Relaxed surfaces of GaTi3N2 (P63/mmc)

Miller indices refer to the conventional cell with roughly a = 3.0 Å, c = 18.1 Å. A slab's termination, or an adsorbate's site, needn't be the most stable one. Unless it was free, the lattice is the bulk crystal's, which may come from another functional.

A (10-10) slab with Cl added as an adsorbate (ClGa24N48Ti72), relaxed in r2SCAN with the first 72 atoms held:
145
Lattice="8.9932 0 0 0 18.1177 0 0 0 27.6806" pbc="T T F"
Ga 0 4.529 6.356
Ga 2.998 4.529 6.356
Ga 5.995 4.529 6.356
Ti 1.499 2.34 7.158
Ti 4.497 2.34 7.158
Ti 7.494 2.34 7.158
Ti 1.499 6.718 7.158
Ti 4.497 6.718 7.158
Ti 7.494 6.718 7.158
N 0 1.158 7.801
N 2.998 1.158 7.801
N 5.995 1.158 7.801
N 0 7.901 7.801
N 2.998 7.901 7.801
N 5.995 7.901 7.801
Ti 1.499 0.09 8.81
Ti 4.497 0.09 8.81
Ti 7.494 0.09 8.81
Ga 1.499 4.529 8.776
Ga 4.497 4.529 8.776
Ga 7.494 4.529 8.776
Ti 1.499 8.969 8.81
Ti 4.497 8.969 8.81
Ti 7.494 8.969 8.81
N 0 10.311 9.532
N 2.998 10.311 9.532
N 5.995 10.311 9.532
N 0 16.865 9.532
N 2.998 16.865 9.532
N 5.995 16.865 9.532
Ti 0 2.405 9.586
Ti 2.998 2.405 9.586
Ti 5.995 2.405 9.586
Ti 0 6.654 9.586
Ti 2.998 6.654 9.586
Ti 5.995 6.654 9.586
Ti 1.499 11.339 10.388
Ti 4.497 11.339 10.388
Ti 7.494 11.339 10.388
Ti 1.499 15.837 10.388
Ti 4.497 15.837 10.388
Ti 7.494 15.837 10.388
N 1.499 1.247 10.465
N 4.497 1.247 10.465
N 7.494 1.247 10.465
N 1.499 7.812 10.465
N 4.497 7.812 10.465
N 7.494 7.812 10.465
Ga 0 13.588 11.163
Ga 2.998 13.588 11.163
Ga 5.995 13.588 11.163
Ti 0 0.026 11.344
Ti 2.998 0.026 11.344
Ti 5.995 0.026 11.344
Ga 0 4.529 11.334
Ga 2.998 4.529 11.334
Ga 5.995 4.529 11.334
Ti 0 9.033 11.344
Ti 2.998 9.033 11.344
Ti 5.995 9.033 11.344
N 1.499 10.317 12.113
N 4.497 10.317 12.113
N 7.494 10.317 12.113
N 1.499 16.859 12.113
N 4.497 16.859 12.113
N 7.494 16.859 12.113
Ti 1.499 2.381 12.166
Ti 4.497 2.381 12.166
Ti 7.494 2.381 12.166
Ti 1.499 6.678 12.166
Ti 4.497 6.678 12.166
Ti 7.494 6.678 12.166
Ti 0 11.431 13.02
Ti 2.999 11.44 13.011
Ti 5.994 11.44 13.011
Ti 0 15.739 13.025
Ti 2.997 15.739 13.021
Ti 5.996 15.739 13.02
N 0 1.258 13.067
N 2.998 1.258 13.067
N 5.996 1.258 13.067
N 0 7.799 13.072
N 2.998 7.801 13.067
N 5.995 7.801 13.066
Ti 1.497 9.087 13.845
Ti 4.497 9.083 13.838
Ti 7.496 9.087 13.845
Ga 1.496 13.587 13.825
Ga 4.497 13.588 13.836
Ga 7.497 13.587 13.825
Ti 1.499 18.095 13.836
Ti 4.497 18.099 13.835
Ti 7.494 18.095 13.836
Ga 1.498 4.53 14.02
Ga 4.497 4.531 14.012
Ga 7.496 4.53 14.02
N 0 10.314 14.731
N 2.993 10.309 14.715
N 6 10.309 14.715
N 0 16.87 14.72
N 2.994 16.87 14.717
N 5.999 16.87 14.717
Ti 0 2.287 14.79
Ti 2.997 2.284 14.791
Ti 5.996 2.284 14.791
Ti 0 6.774 14.796
Ti 2.996 6.779 14.791
Ti 5.997 6.779 14.791
N 1.498 1.254 15.644
N 4.497 1.254 15.644
N 7.495 1.254 15.644
N 1.499 7.809 15.647
N 4.497 7.806 15.647
N 7.495 7.809 15.647
Ti 1.504 11.476 15.599
Ti 4.497 11.454 15.58
Ti 7.489 11.476 15.599
Ti 1.492 15.687 15.612
Ti 4.497 15.713 15.594
Ti 7.501 15.687 15.611
Ti 2.997 9.148 16.367
Ti 5.996 9.147 16.368
Ti 0 9.155 16.368
Ga -0.001 13.539 16.422
Ga 3.028 13.582 16.385
Ga 5.966 13.583 16.385
Ti 0 18.035 16.361
Ti 2.994 18.029 16.362
Ti 6 18.029 16.362
N 1.494 10.244 17.337
N 7.499 10.243 17.339
N 4.496 10.207 17.382
N 1.502 16.969 17.377
N 4.497 16.967 17.366
N 7.491 16.969 17.376
Ti 3.01 11.402 18.015
Ti 5.983 11.403 18.013
Ti 0 15.806 18.018
Ti 3.009 15.781 18.016
Ti 5.984 15.78 18.016
Ti 0 11.24 18.294
Ga 1.508 13.603 18.734
Ga 7.485 13.602 18.738
Ga 4.496 13.595 18.829
Cl 0.02 10.332 20.372
